Relaxed structures: WSeS on BiOBr

In the stack, the two sheets are strained by up to about 3% to share a cell.

The stack (Bi22Br22O22S18Se18W18), relaxed in r2SCAN+rVV10:
120
Lattice="8.6419 0 0 -3.5781 19.1272 0 0 0 26.3468" pbc="T T F"
Br 4.321 0 6.988
Br 0.853 1.739 6.989
Br 6.027 3.477 6.989
Br 2.56 5.217 6.989
Br -0.908 6.956 6.989
Br 4.265 8.694 6.989
Br 0.799 10.433 6.989
Br 5.972 12.171 6.989
Br 2.504 13.911 6.989
Br -0.963 15.65 6.989
Br 4.211 17.388 6.989
Bi 6.909 0.87 8.589
Bi 3.441 2.608 8.589
Bi -0.027 4.347 8.59
Bi 5.147 6.086 8.589
Bi 1.679 7.824 8.589
Bi -1.789 9.564 8.589
Bi 3.385 11.303 8.59
Bi -0.083 13.041 8.589
Bi 5.091 14.78 8.589
Bi 1.623 16.52 8.589
Bi -1.844 18.258 8.59
O 0 0 9.848
O 2.588 0.87 9.849
O 5.174 1.739 9.848
O 7.762 2.609 9.849
O 1.706 3.478 9.848
O 4.293 4.347 9.85
O 6.88 5.217 9.848
O 3.412 6.955 9.848
O 6 7.825 9.85
O -0.055 8.694 9.849
O 5.119 10.433 9.849
O -0.935 11.303 9.85
O 1.652 12.173 9.848
O -1.816 13.911 9.849
O 0.77 14.78 9.85
O 3.359 15.649 9.848
O -2.698 16.518 9.85
O -0.11 17.388 9.847
O 2.478 18.257 9.85
O 0.826 6.086 9.851
O 2.532 9.563 9.851
O 4.238 13.042 9.85
Bi 4.32 0.002 11.111
Bi 0.854 1.74 11.113
Bi 6.029 3.476 11.113
Bi 2.562 5.216 11.112
Bi -0.907 6.956 11.111
Bi 4.266 8.694 11.112
Bi 0.797 10.433 11.113
Bi 5.972 12.172 11.114
Bi 2.504 13.911 11.113
Bi -0.964 15.648 11.111
Bi 4.209 17.388 11.11
Br 6.907 0.877 12.702
Br 3.44 2.605 12.707
Br -0.031 4.341 12.7
Br 5.138 6.085 12.698
Br 1.675 7.827 12.707
Br -1.785 9.564 12.709
Br 3.388 11.304 12.708
Br -0.083 13.042 12.71
Br 5.094 14.776 12.708
Br 1.631 16.516 12.695
Br -1.841 18.263 12.691
S 4.019 0.874 16.117
S 0.939 1.94 16.114
S 6.501 3.005 16.115
S 3.421 4.071 16.121
S 0.345 5.135 16.13
S 5.911 6.193 16.132
S 2.83 7.252 16.125
S -0.254 8.315 16.12
S 5.305 9.378 16.12
S 2.226 10.439 16.12
S -0.851 11.502 16.119
S 4.714 12.567 16.118
S 1.636 13.631 16.118
S -1.446 14.694 16.118
S 4.113 15.759 16.123
S 1.032 16.82 16.133
S -2.044 17.877 16.135
S 3.52 18.936 16.126
W 0.308 0.171 17.648
W 5.871 1.233 17.642
W 2.792 2.296 17.641
W -0.288 3.359 17.642
W 5.275 4.421 17.646
W 4.679 7.609 17.649
W 1.598 8.67 17.645
W -1.482 9.734 17.644
W 4.08 10.797 17.643
W 1.002 11.859 17.643
W -2.077 12.922 17.643
W 3.486 13.985 17.644
W 0.405 15.047 17.646
W -2.675 16.108 17.649
W 2.196 5.485 17.65
W -0.883 6.548 17.652
W 2.888 17.172 17.652
W -0.192 18.236 17.651
Se 4.02 0.881 19.339
Se 0.941 1.942 19.337
Se 6.503 3.003 19.338
Se 3.424 4.064 19.34
Se 0.344 5.127 19.343
Se 5.906 6.191 19.343
Se 2.827 7.255 19.342
Se -0.252 8.319 19.341
Se 5.31 9.381 19.34
Se 2.23 10.442 19.339
Se -0.849 11.504 19.338
Se 4.714 12.567 19.338
Se 1.635 13.629 19.339
Se -1.445 14.691 19.34
Se 4.117 15.753 19.342
Se 1.037 16.816 19.344
Se -2.043 17.88 19.344
Se 3.521 18.944 19.342
